Relaxed surfaces of Sb2Sr7Sn23O32 (P1)

Miller indices refer to the conventional cell with roughly a = 9.7 Å, b = 9.7 Å, c = 23.8 Å, alpha = 52.4°, beta = 127.5°, gamma = 92.6°. A slab's termination, or an adsorbate's site, needn't be the most stable one. Unless it was free, the lattice is the bulk crystal's, which may come from another functional.

A (100) slab (64 O, 4 Sb, 46 Sn and 14 Sr atoms), relaxed in r2SCAN with the first 43 atoms held:
128
Lattice="9.6731 0 0 -4.9312 18.7918 0 0 0 28.4788" pbc="T T F"
Sn -0.074 9.423 11.941
Sn 5.808 14.02 11.906
Sn 0.575 2.384 11.983
Sn 3.062 11.839 11.965
Sn 3.292 4.512 12.126
Sn 6.67 7.146 12.11
Sn -0.603 16.502 12.067
O 2.819 13.781 12.65
O 0.471 4.301 12.746
O 4.783 11.221 12.934
O -0.804 18.387 12.921
O 2.269 1.955 13.144
O -1.265 6.655 13.229
O 6.493 8.915 13.177
O 0.988 16.017 13.311
Sn 2.525 0.134 14.134
Sn -1.032 4.813 14.104
Sn 1.353 14.111 14.055
Sn 4.866 9.657 14.216
Sn 5.43 2.401 14.263
Sn 1.829 7.041 14.313
Sn 4.181 16.379 14.343
Sn -1.912 11.907 14.357
Sn 8.678 1.035 15.242
O 4.063 1.125 15.237
O 0.602 5.602 15.226
Sr -1.666 8.323 15.23
Sb 1.333 10.404 15.27
O 6.4 10.624 15.348
O 2.869 14.979 15.306
Sr 0.722 17.64 15.254
Sr 2.114 3.467 15.365
Sn 5.092 5.871 15.353
Sn -2.24 15.37 15.433
O 4.676 3.849 15.537
O 3.195 17.84 15.462
O 0.928 8.423 15.598
O 6.762 1.698 15.67
O -0.509 10.984 15.712
O 3.172 6.473 15.785
Sb 3.85 12.67 15.791
O -2.126 13.334 15.768
O -4.146 16.039 15.855
Sn 0.881 14.164 7.626
Sn 2.163 0.006 7.704
Sn 8.236 4.816 7.759
Sn 4.509 9.271 7.766
Sn 4.175 12.793 8.632
Sb 1.918 3.318 8.703
O 3.387 10.856 8.655
O -0.163 12.74 8.671
O -0.206 15.68 8.662
O -3.704 17.279 8.695
Sn 0.525 17.614 8.717
O 1.003 1.43 8.821
O 7.236 3.374 8.822
Sr 0.961 10.513 8.811
Sr -2.629 15.074 8.818
Sr 8.229 1.131 8.868
O 3.36 7.865 8.852
Sn -1.797 8.345 8.852
O 0.298 4.355 8.953
O 2.464 13.889 8.977
Sb 4.077 5.782 9.094
O 7.973 6.318 9.136
O -1.194 18.662 9.083
O 6.004 9.19 9.195
O 1.165 8.57 10.525
O -2.454 13.277 10.524
O 3.558 18 10.462
O 5.231 15.51 10.613
O 6.502 1.47 10.694
O 2.112 3.215 10.739
O 4.669 3.861 10.679
O -0.662 10.923 10.677
O 4.527 12.674 10.713
Sn -0.408 13.009 10.722
Sn -4.078 17.594 10.705
Sn 6.747 3.616 10.805
Sr 0.186 6.072 10.787
O 2.9 6.121 10.825
Sr 2.714 15.458 10.818
O 0.873 17.399 10.831
Sn 3.189 8.283 10.892
Sr 3.993 1.303 11.006
O -1.61 8.315 10.973
Sr 6.445 10.734 11.048
Sn 2.23 18.725 11.905
O -1.652 6.363 16.927
O 2.001 1.62 17.101
O 0.728 15.641 17.091
O -0.102 3.815 17.233
O -1.2 17.992 17.243
O 9.035 0.981 17.321
Sr 7.007 3.638 17.349
Sn 0.285 5.836 17.314
O 5.999 8.623 17.27
O 1.684 10.396 17.264
O 4.268 11.038 17.292
Sr -0.237 13.175 17.339
Sn 3.989 1.222 17.357
O 5.373 5.825 17.421
Sr 3.442 8.33 17.447
Sn 6.308 10.67 17.44
O 2.473 13.2 17.383
Sn 2.734 15.335 17.385
O -2.01 15.395 17.522
Sr -3.788 17.762 17.577
Sn 7.482 0.083 18.413
Sn 0.104 9.497 18.38
Sn 0.577 2.315 18.509
Sn 3.831 4.83 18.47
Sn 6.756 7.082 18.464
Sn -3.422 14.27 18.61
Sn -0.528 16.514 18.562
Sn 2.797 11.603 18.76
O 7.233 1.961 19.213
O 0.09 11.401 19.194
O 3.516 6.657 19.346
O 1.745 8.785 19.375
O 5.453 4.075 19.453
O -1.652 13.562 19.452
O -3.729 16.098 19.526
O 4.139 18.193 19.506
Sn 5.48 2.22 20.199
Sn 1.702 6.937 20.187
Sn -1.611 11.752 20.273
Sn 4.156 16.399 20.388

A (100) slab (64 O, 4 Sb, 46 Sn and 14 Sr atoms), relaxed in r2SCAN with the first 44 atoms held:
128
Lattice="9.6731 0 0 -4.9312 18.7918 0 0 0 29.3488" pbc="T T F"
O -1.647 6.348 12.509
O 2.001 1.601 12.671
O -0.04 3.803 12.737
O 5.986 8.567 12.737
O 0.714 15.647 12.677
O 4.252 11.029 12.849
O -1.166 17.976 12.766
O 9.01 1.005 12.904
Sr 7.063 3.646 12.911
Sn 0.32 5.85 12.933
O 1.656 10.365 12.9
O 2.449 13.184 12.918
Sn 4.011 1.239 12.973
O 5.383 5.734 13.038
Sn 6.31 10.631 13.041
Sr -0.296 13.147 13.014
Sn 2.739 15.341 12.999
Sr 3.418 8.302 13.086
O -2.039 15.355 13.141
Sr -3.773 17.77 13.179
Sn 6.737 7.078 13.986
Sn 7.517 0.148 14.117
Sn 0.591 2.33 14.058
Sn 0.099 9.485 14.135
Sn -0.55 16.524 14.093
Sn 3.852 4.811 14.22
Sn 2.816 11.613 14.278
Sn -3.479 14.247 14.263
O 7.274 2.09 14.802
O -0.005 11.402 14.898
O 3.652 6.696 15.073
O 4.307 18.322 15.086
O 1.793 9.056 15.297
O -3.655 16.015 15.329
O -1.74 13.756 15.381
O 5.443 4.326 15.464
Sn 5.808 2.42 16.207
Sn 2.049 7.234 16.286
Sn -1.508 11.914 16.257
Sn 4.954 9.502 16.415
Sn 4.391 16.757 16.368
Sn 2.544 0.216 16.509
Sn -1.037 4.688 16.495
Sn 1.353 14.142 16.465
Sn 6.392 7.013 8.073
O -1.483 6.782 9.094
O 6.207 8.724 9.051
O 2.377 2.576 9.218
O 1.235 16.398 9.191
Sn 2.376 0.691 9.582
Sn 4.771 10.076 9.656
Sn 1.102 14.562 9.696
Sn 5.421 2.42 9.788
Sn 1.879 7.16 9.879
Sn -1.858 11.957 9.932
Sn 4.139 16.364 9.886
Sn -1.212 5.038 10.01
O 4.152 1.042 10.797
Sn 8.724 1.02 10.833
O 0.594 5.644 10.765
Sb 1.45 10.435 10.804
Sr -1.7 8.545 10.896
O 2.893 14.861 10.914
Sn 5.087 5.864 10.957
O 6.432 10.681 10.95
Sn -2.21 15.422 11.02
Sr 0.778 17.793 10.989
O 3.263 17.832 11.086
O 6.82 1.708 11.222
Sr 2.237 3.728 11.186
O 4.799 3.845 11.163
O 0.904 8.428 11.199
O -0.424 11.075 11.296
Sb 3.813 12.672 11.337
O -2.102 13.384 11.349
O 3.158 6.375 11.383
O -4.112 16.098 11.412
Sr 5.11 5.933 17.41
Sn -1.541 8.049 17.368
O 3.584 8.237 17.415
Sr 1.619 10.608 17.435
O 0.112 12.754 17.375
Sr -2.203 15.328 17.429
Sb 0.85 17.639 17.351
O 7.293 3.336 17.452
O 7.51 6.112 17.488
Sn 4.639 12.932 17.507
O -3.756 17.742 17.497
O 4.127 10.944 17.621
Sn 2.152 3.764 17.662
O 0.542 15.602 17.706
O 2.235 1.705 17.842
O 6.276 8.839 17.86
O 0.253 4.431 18.065
O 2.7 13.468 18.094
O -0.999 18.126 18.1
Sb 8.197 0.839 18.192
O -2.151 13.372 19.046
O 5.286 4.159 19.293
O 1.658 8.888 19.337
O -0.33 10.947 19.301
O 5.491 15.717 19.294
Sr 4.092 1.821 19.424
O -1.073 7.824 19.379
Sr 6.705 10.806 19.424
Sr 2.894 15.728 19.36
Sn 7.3 3.75 19.522
O 3.412 6.492 19.522
Sn 3.701 8.525 19.543
Sn -0.209 13.073 19.478
O 1.157 17.458 19.501
O 3.754 18.122 19.516
O 6.838 1.585 19.625
O 4.985 12.597 19.583
Sn -3.891 17.781 19.597
O 2.508 3.866 19.742
Sr 0.886 6.102 19.762
Sn -0.834 17.196 20.222
Sn -0.01 9.293 20.376
Sn 3.026 12.496 20.403
Sn 3.98 4.923 20.747
Sn 5.847 14.229 20.727
Sn 6.705 0.037 21.114
O 4.592 0.174 21.078
O 3.601 14.269 21.078
O -1.848 9.59 21.28
Sn -1.972 7.554 21.497
O 0.11 7.712 21.665

A (100) slab (64 O, 4 Sb, 46 Sn and 14 Sr atoms), relaxed in r2SCAN with the first 44 atoms held:
128
Lattice="9.6731 0 0 -4.9312 18.7918 0 0 0 29.3488" pbc="T T F"
O -1.647 6.348 12.509
O 2.001 1.601 12.671
O -0.04 3.803 12.737
O 5.986 8.567 12.737
O 0.714 15.647 12.677
O 4.252 11.029 12.849
O -1.166 17.976 12.766
O 9.01 1.005 12.904
Sr 7.063 3.646 12.911
Sn 0.32 5.85 12.933
O 1.656 10.365 12.9
O 2.449 13.184 12.918
Sn 4.011 1.239 12.973
O 5.383 5.734 13.038
Sn 6.31 10.631 13.041
Sr -0.296 13.147 13.014
Sn 2.739 15.341 12.999
Sr 3.418 8.302 13.086
O -2.039 15.355 13.141
Sr -3.773 17.77 13.179
Sn 6.737 7.078 13.986
Sn 7.517 0.148 14.117
Sn 0.591 2.33 14.058
Sn 0.099 9.485 14.135
Sn -0.55 16.524 14.093
Sn 3.852 4.811 14.22
Sn 2.816 11.613 14.278
Sn -3.479 14.247 14.263
O 7.274 2.09 14.802
O -0.005 11.402 14.898
O 3.652 6.696 15.073
O 4.307 18.322 15.086
O 1.793 9.056 15.297
O -3.655 16.015 15.329
O -1.74 13.756 15.381
O 5.443 4.326 15.464
Sn 5.808 2.42 16.207
Sn 2.049 7.234 16.286
Sn -1.508 11.914 16.257
Sn 4.954 9.502 16.415
Sn 4.391 16.757 16.368
Sn 2.544 0.216 16.509
Sn -1.037 4.688 16.495
Sn 1.353 14.142 16.465
Sn 6.36 6.976 8.105
O 6.269 8.739 9.025
O -1.498 6.728 9.063
O 2.37 2.59 9.221
O 1.244 16.402 9.197
Sn 2.377 0.703 9.573
Sn 4.806 10.036 9.666
Sn 1.112 14.566 9.695
Sn 5.427 2.424 9.787
Sn -1.087 4.914 9.815
Sn 1.887 7.128 9.864
Sn -1.859 11.947 9.922
Sn 4.146 16.373 9.882
O 4.153 1.048 10.795
Sn 8.734 1.016 10.833
O 0.602 5.647 10.761
Sb 1.438 10.432 10.828
Sr -1.697 8.458 10.891
O 6.438 10.674 10.949
O 2.904 14.855 10.91
Sn 5.108 5.86 10.956
Sn -2.198 15.425 11.019
Sr 0.782 17.804 10.991
O 3.268 17.826 11.09
O 6.827 1.704 11.213
Sr 2.243 3.729 11.199
O 4.801 3.846 11.163
O 0.918 8.443 11.161
O -0.421 11.065 11.28
O -2.084 13.381 11.334
O 3.175 6.391 11.376
Sb 3.851 12.711 11.356
O -4.1 16.104 11.4
Sb 0.857 17.641 17.341
Sr 5.112 5.929 17.41
Sn -1.54 8.051 17.364
O 3.584 8.238 17.414
Sr 1.621 10.606 17.442
O 0.116 12.747 17.37
Sr -2.202 15.332 17.432
O 7.29 3.341 17.453
O 7.512 6.116 17.484
Sn 4.642 12.935 17.508
O -3.756 17.742 17.497
O 4.128 10.947 17.619
Sn 2.152 3.763 17.661
O 0.533 15.596 17.702
O 2.234 1.705 17.841
O 6.278 8.842 17.857
O 0.253 4.431 18.066
O 2.699 13.466 18.092
O -0.995 18.125 18.096
Sb 8.187 0.834 18.19
O -2.15 13.365 19.036
O 5.287 4.16 19.296
O 1.66 8.887 19.341
O -0.327 10.946 19.3
O 5.488 15.719 19.297
Sr 4.095 1.819 19.42
O -1.071 7.825 19.374
Sr 6.706 10.81 19.423
Sr 2.89 15.732 19.356
Sn 7.301 3.748 19.524
O 3.411 6.491 19.522
Sn 3.702 8.523 19.544
Sn -0.209 13.075 19.473
O 1.157 17.457 19.502
O 3.751 18.124 19.515
O 6.837 1.586 19.628
O 4.984 12.599 19.583
Sn -3.894 17.785 19.597
O 2.509 3.865 19.741
Sr 0.885 6.1 19.764
Sn -0.834 17.194 20.214
Sn -0.011 9.292 20.376
Sn 3.023 12.497 20.4
Sn 3.979 4.921 20.748
Sn 5.835 14.233 20.732
Sn 6.7 0.034 21.117
O 4.587 0.173 21.075
O 3.598 14.271 21.077
O -1.851 9.59 21.276
Sn -1.977 7.553 21.492
O 0.106 7.711 21.664

A (010) slab (64 O, 4 Sb, 46 Sn and 14 Sr atoms), relaxed in r2SCAN with the first 43 atoms held:
128
Lattice="9.6807 0 0 -4.8211 18.871 0 0 0 28.7139" pbc="T T F"
O -0.595 3.141 11.802
O 3.564 10.357 11.807
O -1.903 17.196 11.893
O 5.346 7.656 11.971
O 0.531 7.644 12.896
O 3.032 17.236 12.885
O 4.272 3.069 13.047
O 5.058 15.131 13.199
O 6.439 0.957 13.28
O 2.682 5.604 13.258
O -0.639 10.344 13.321
O -2.781 12.954 13.311
Sn -1.348 8.418 13.375
Sn 4.886 12.994 13.439
Sn 1.103 17.827 13.435
Sr 8.929 1.239 13.518
Sn 2.309 3.586 13.457
O 6.916 3.771 13.521
O -0.095 13.074 13.506
O -4.099 17.825 13.507
Sr 5.215 5.843 13.626
O 3.178 8.414 13.558
Sr 1.788 10.774 13.582
Sr -1.886 15.245 13.589
Sn -2.306 18.858 14.23
Sn 1.811 7.077 14.425
Sb 4.243 16.508 14.368
Sn 5.61 2.405 14.484
Sn 4.87 9.366 14.501
Sn -1.51 11.816 14.476
Sn 8.478 4.681 14.649
Sn 1.335 14.162 14.63
O 5.087 7.576 15.534
O -2.058 17.2 15.511
O 1.047 0.552 15.634
O 8.761 2.833 15.571
O 1.531 12.388 15.665
O 3.326 9.996 15.791
O -0.33 14.732 15.757
O 6.877 5.176 15.903
Sn 0.784 2.339 16.715
Sn 6.703 7.059 16.75
Sn -0.436 16.523 16.797
Sn -1.13 12.26 8.283
Sn 5.754 2.6 8.494
Sn 4.377 16.644 8.526
Sn 2.15 7.369 8.618
O -1.356 10.4 9.172
O -3.007 12.425 9.155
O 5.695 0.762 9.289
O 2.072 5.485 9.344
O 3.96 2.903 9.379
O 4.509 14.831 9.365
O 0.344 7.66 9.51
O 2.623 16.91 9.519
Sn 0.692 2.379 10.327
Sn 3.271 11.73 10.319
Sn -3.509 14.1 10.322
Sn 3.646 4.683 10.351
Sn 6.624 7.239 10.368
Sn 0.082 9.452 10.44
Sn -0.553 16.559 10.383
Sn 2.397 18.777 10.351
Sb 6.719 10.716 10.463
Sr 4.027 1.242 11.228
Sr 0.396 5.826 11.245
O -1.669 8.606 11.286
O 4.722 12.983 11.338
Sr 2.831 15.13 11.309
O 2.099 3.602 11.366
Sn 7.145 3.706 11.404
Sn -0.082 13.034 11.355
Sn -3.807 17.712 11.371
O 0.726 17.967 11.397
O 7.566 5.699 11.494
Sn 3.496 8.357 11.471
O 1.411 0.858 11.585
O 1.937 12.735 11.614
O 0.197 15.102 11.631
Sn 0.325 9.587 16.784
Sn 3.178 11.802 16.801
Sn 7.724 0.009 16.855
Sn 3.81 4.855 16.919
Sn -3.601 14.349 16.922
Sb -3.537 17.637 16.991
Sr 7.053 3.342 17.707
Sr 3.394 8.235 17.668
Sr -0.277 12.864 17.662
O -2.077 15.617 17.816
Sn 4.26 1.191 17.899
O 9.027 1.399 17.916
Sn 6.557 10.714 17.854
O 1.652 10.855 17.939
O 6.311 0.938 18.035
Sn 0.476 6.031 17.978
O 5.132 6.23 17.967
O 4.484 3.33 18.128
O 0.847 8.079 18.125
O -1.08 10.371 18.096
O -2.828 12.774 18.058
Sn 2.927 15.456 18.161
O 3.185 17.519 18.305
O 2.442 5.501 18.368
O 4.862 14.82 18.5
O 3.692 9.646 19.626
O -0.073 14.274 19.575
O 7.135 4.836 19.68
Sr 2.646 3.386 19.824
Sr -1.096 8.653 19.833
O 1.602 1.137 19.912
O 6.403 10.704 19.947
Sr 1.431 18.01 19.948
O 4.327 1.182 19.993
Sn 9.293 1.302 20.014
O -0.006 3.439 19.994
Sn 5.377 5.948 20.045
O -0.11 6.316 20.032
Sn 1.938 10.676 20.036
Sr 5.141 12.971 19.978
Sn -1.783 15.381 19.958
O -0.923 17.242 20.032
O 2.681 12.599 20.12
O 2.409 15.662 20.141
O 6.272 7.79 20.172
Sb -1.021 4.845 20.915
Sn 3 0.007 21.031
Sn 5.219 9.414 21.029
Sn 1.432 14.111 21.038

A (110) slab (64 O, 4 Sb, 46 Sn and 14 Sr atoms), relaxed in r2SCAN with the first 44 atoms held:
128
Lattice="14.0175 0 0 -6.0756 12.7547 0 0 0 28.6854" pbc="T T F"
O 10.872 0.403 12.756
O -4.166 9.924 12.795
O 5.791 3.56 12.919
O 3.209 5.076 12.924
Sb -1.177 6.144 12.86
O 0.817 6.925 12.918
O 7.142 11.264 12.901
O 8.248 1.85 12.952
Sn 10.288 2.375 13.044
O -1.612 8.337 12.973
Sn 0.393 8.99 12.991
Sr 3.354 2.378 13.106
Sr 7.366 8.685 13.125
Sn -4.88 11.855 13.123
O 5.651 0.82 13.221
O 0.476 4.223 13.186
Sn 5.23 5.523 13.212
O 4.344 10.529 13.228
Sr 2.232 12.08 13.195
O 9.75 7.21 13.307
Sn 5.665 11.921 14.198
Sn 6.751 2.326 14.291
Sn 1.738 5.529 14.313
Sn -3.214 8.757 14.272
Sn -0.215 2.573 14.372
Sn 3.757 8.889 14.402
Sn -1.224 12.001 14.373
Sn 8.951 5.619 14.451
O 1.763 2.407 15.02
O 5.711 8.899 15.146
O 0.651 11.96 15.25
O 4.189 0.765 15.601
O 8.102 7.248 15.583
O 3.185 10.364 15.74
O 10.49 5.695 15.755
O -0.655 3.924 15.854
Sb 6.267 7.322 16.328
Sn 2.266 0.906 16.358
Sn 1.289 10.46 16.531
Sn 11.447 4.072 16.605
Sn 8.228 10.353 16.578
Sn 9.259 0.833 16.703
Sn 4.195 3.923 16.681
Sn -0.726 7.215 16.725
Sn 6.533 2.193 8.172
Sn 1.591 5.328 8.248
Sn -3.483 8.609 8.209
Sn 5.439 11.604 8.181
O 8.366 2.311 8.941
O 7.277 11.854 8.936
O 11.042 0.607 9.047
O -1.616 8.905 8.962
O 6.141 3.93 9.126
O 3.394 5.561 9.079
O -3.946 10.324 9.144
O 1.146 7.123 9.177
Sn 11.169 3.837 9.823
Sb -0.758 7.251 9.762
Sn 1.188 10.3 9.859
Sn 2.211 0.792 9.985
Sn 9.237 0.788 9.969
Sn 6.25 7.184 10.042
Sn 8.22 10.417 10.016
Sn 4.34 4.044 10.068
O 0.03 8.79 10.908
Sr 12.725 0.652 10.977
O 10.099 2.395 10.962
O -1.267 3.122 10.997
O -5.021 12.088 11.033
Sn 5.721 0.636 11.115
Sn 0.597 3.872 11.082
Sr 7.789 3.906 11.088
O 5.209 5.649 11.102
Sr 2.847 7.049 11.099
O 2.651 9.588 11.149
Sr -2.272 10.326 11.056
O 3.741 0.137 11.243
O 10.071 5.023 11.169
Sn 9.781 7.004 11.174
Sn 4.602 10.23 11.155
O 7.764 6.726 11.375
O 0.264 11.449 11.393
O 1.432 2.054 11.477
O 5.29 8.348 11.532
O 7.035 8.805 17.539
Sr 5.837 0.778 17.569
O 2.956 2.45 17.607
Sn 7.614 3.96 17.721
Sr 9.886 7.172 17.686
Sr 4.81 10.443 17.739
O 1.952 12.093 17.706
O 5.716 3.177 17.833
Sr 0.884 4.135 17.809
O -1.801 5.649 17.802
Sn 12.803 0.756 17.873
O -4.332 9.754 17.904
Sn -2.285 10.314 17.896
O 10.76 0.25 17.971
O 3.18 5.115 18.014
O 0.806 6.757 18.002
Sn 2.888 7.125 17.953
O 8.418 2.072 18.111
O 7.293 11.491 18.066
O -1.713 8.356 18.178
O 4.292 0.51 19.42
O -0.689 3.746 19.644
Sb 6.05 5.956 19.624
O 8.041 6.978 19.632
O 3.251 10.263 19.579
Sr 10.32 2.169 19.683
O 5.449 8.373 19.693
Sn 7.384 8.969 19.714
Sr -4.741 11.78 19.65
O 1.388 1.445 19.828
Sn 3.32 2.308 19.768
O 7.56 4.353 19.789
Sr 0.294 8.498 19.768
Sn 2.155 11.942 19.848
O 12.529 1.021 19.907
O 10.412 4.724 19.875
Sn -1.674 5.503 19.92
O 2.563 7.542 19.943
O -2.599 10.605 19.915
O 0.316 10.985 19.866
Sn -1.299 11.865 20.897
Sn -0.186 2.207 20.975
Sn 8.819 5.444 21.019
Sn 3.819 8.788 20.965

A (210) slab (96 O, 6 Sb, 69 Sn and 21 Sr atoms), relaxed in r2SCAN with the first 64 atoms held:
192
Lattice="14.3865 0 0 -4.4123 21.6086 0 0 0 25.2918" pbc="T T F"
O 9.906 0.67 11.537
Sr 8.313 7.474 11.629
Sr -0.977 8.55 11.62
O 0.46 11.5 11.573
Sr -1.018 18.326 11.632
O 12.381 6.075 11.708
O 9.7 10.733 11.686
Sr 10.95 13.035 11.748
O -2.299 15.863 11.688
Sr 3.993 19.233 11.719
Sn 7.337 21.142 11.716
O 0.39 21.442 11.708
Sn 2.749 0.45 11.827
Sb 6.544 1.7 11.804
Sr 11.028 3.137 11.761
Sn -0.162 4.991 11.837
O 7.079 4.956 11.802
Sn 2.252 10.41 11.765
Sn 7.669 11.248 11.827
O 2.888 16.645 11.818
Sn 10.111 16.59 11.781
Sn 5.091 5.678 11.881
Sr 1.572 13.98 11.908
Sn 4.823 15.742 11.875
O 10.681 8.111 12.488
O -2.116 10.676 12.538
O 9.722 5.245 12.56
O -1.097 13.501 12.611
O 0.27 16.163 12.648
O 1.441 18.919 12.599
O 8.401 2.542 12.728
O 2.923 21.55 12.737
O 1.074 9.1 12.86
O 6.165 19.945 12.926
O -1.983 20.269 12.855
O 7.458 9.534 13.006
O 9.789 14.97 13.03
O 13.155 3.71 13.077
O 2.571 11.963 13.095
O 12.013 0.929 13.26
O 5.951 7.032 13.324
O 3.936 14.494 13.272
O -3.546 17.765 13.31
O 0.223 6.311 13.394
O 5.102 17.216 13.38
O 4.653 4.494 13.456
Sn 11.229 6.352 13.479
Sb 5.552 8.966 13.495
Sn 10.566 9.927 13.481
Sn -0.544 11.659 13.476
O 8.315 12.352 13.457
Sn -3.897 19.798 13.495
Sn 9.099 0.741 13.574
O 3.228 1.435 13.564
Sn 8.066 4.434 13.588
Sn 1.979 7.404 13.595
Sn -1.394 15.311 13.558
Sn 1.833 17.122 13.593
Sn 1.102 20.71 13.586
Sn 13.852 1.837 13.656
Sn 2.887 3.462 13.748
Sn 7.91 14.359 13.66
Sn 6.914 18.139 13.662
Sn 4.397 12.536 13.754
Sb 5.545 14.81 7.626
Sn 5.666 2.223 7.764
O 3.94 3.312 7.76
O 9.208 14.273 7.82
O 13.243 2.618 7.908
Sn 11.259 3.08 7.939
O 1.293 7.621 7.922
Sn -0.632 8.331 7.899
O 6.472 8.625 7.942
Sn 10.837 13.022 7.858
O 3.998 13.363 7.901
Sn -1.2 18.405 7.946
O 6.136 18.651 7.92
O -3.011 19.395 7.88
Sn 8.263 7.604 8.036
Sn 1.935 13.912 7.962
Sr 9.888 16.672 8.02
Sn 4.151 19.145 8.008
Sr 2.291 0.21 8.17
Sr 0.238 4.678 8.178
Sr 4.896 5.664 8.239
Sr 2.531 9.891 8.203
Sr 7.37 10.968 8.186
Sr 7.461 20.721 8.16
O 6.45 13.316 8.735
O 7.372 15.975 8.693
O 8.711 18.654 8.847
O 9.773 21.476 8.8
O 4.58 0.788 8.857
O 1.383 2.43 8.878
O 3.839 7.868 8.938
O 4.873 10.698 8.878
O 9.652 11.623 8.884
O 1.593 12.061 8.894
O 10.919 1.288 9.041
O 2.493 5.229 8.98
O -1.122 6.671 9.07
O -2.217 16.957 9.062
O 6.173 3.732 9.154
O 7.369 6.317 9.385
O 0.058 9.565 9.474
O 4.901 20.514 9.54
O 8.663 8.992 9.586
Sn -0.335 11.602 9.624
O 11.287 14.103 9.595
Sn 8.176 14.267 9.607
Sn 6.887 17.772 9.629
O 3.787 17.872 9.57
O -0.751 19.72 9.552
Sb 9.027 0.837 9.679
Sn 13.946 1.745 9.672
Sn 3.092 3.307 9.677
O 11.718 4.171 9.662
O 2.359 14.871 9.732
Sn 10.333 19.633 9.685
Sn 11.396 6.183 9.806
Sn 2.084 7.064 9.793
Sn 5.445 8.843 9.751
Sn 10.461 9.964 9.83
Sn 4.583 12.547 9.766
Sn 1.041 20.77 9.752
Sn 7.926 4.378 9.896
Sn -1.398 15.214 9.852
Sn 2 16.903 9.915
O 6.331 8.868 15.354
O -3.033 19.737 15.409
O 13.012 2.347 15.521
Sr -0.061 4.806 15.456
Sr 4.787 5.873 15.542
Sn 8.198 7.829 15.494
O 1.404 8.164 15.528
O 8.79 14.162 15.548
Sr 4.835 15.649 15.451
Sr 9.912 16.66 15.474
Sn -1.243 18.612 15.496
O 6.194 18.83 15.513
O 3.743 3.205 15.647
Sn 11.092 3.172 15.634
Sn -0.671 8.791 15.55
Sr 7.425 11.372 15.613
O 3.531 12.925 15.647
Sr 7.395 21.194 15.613
Sn 5.664 2.326 15.712
Sn 10.645 13.128 15.662
Sn 1.568 13.775 15.698
Sn 4.196 19.46 15.668
Sr 2.433 0.536 15.755
Sb 3.12 9.881 15.821
O 2.269 5.486 16.442
O 7.173 16.261 16.378
O 8.806 18.769 16.406
O 6.164 13.442 16.504
O 14.111 0.023 16.579
O 1.184 2.669 16.584
O -0.804 6.921 16.59
O 7.012 6.607 16.684
O 3.844 8.112 16.723
O -2.364 17.334 16.654
O 12.082 4.55 16.78
O 4.954 10.696 16.788
O 2.666 15.279 16.761
O 3.907 17.729 16.78
O 10.777 1.589 16.906
O 5.98 4.031 16.866
Sn 11.633 6.495 16.891
O 8.459 9.335 16.87
O 9.573 11.872 16.906
O 11.084 14.724 16.866
O -0.812 20.073 16.878
O 4.681 1.006 16.951
O 5.093 20.742 16.994
Sn 7.811 4.777 17.051
O -0.45 9.96 17.125
Sn -1.506 15.556 17.119
O 0.969 12.723 17.244
Sb 2.13 17.058 17.301
Sn 7.055 18.091 17.347
Sn -4.029 19.781 17.341
Sn 0.994 20.777 17.301
Sn 1.838 7.262 17.431
Sn 7.734 14.512 17.385
Sn 13.84 1.873 17.473
Sn 2.76 3.686 17.474
Sn 5.684 8.843 17.547
Sn 4.488 12.651 17.512
Sn 9.074 0.923 17.733
Sn 10.118 10.128 17.716
Sn 1.091 10.886 18.065
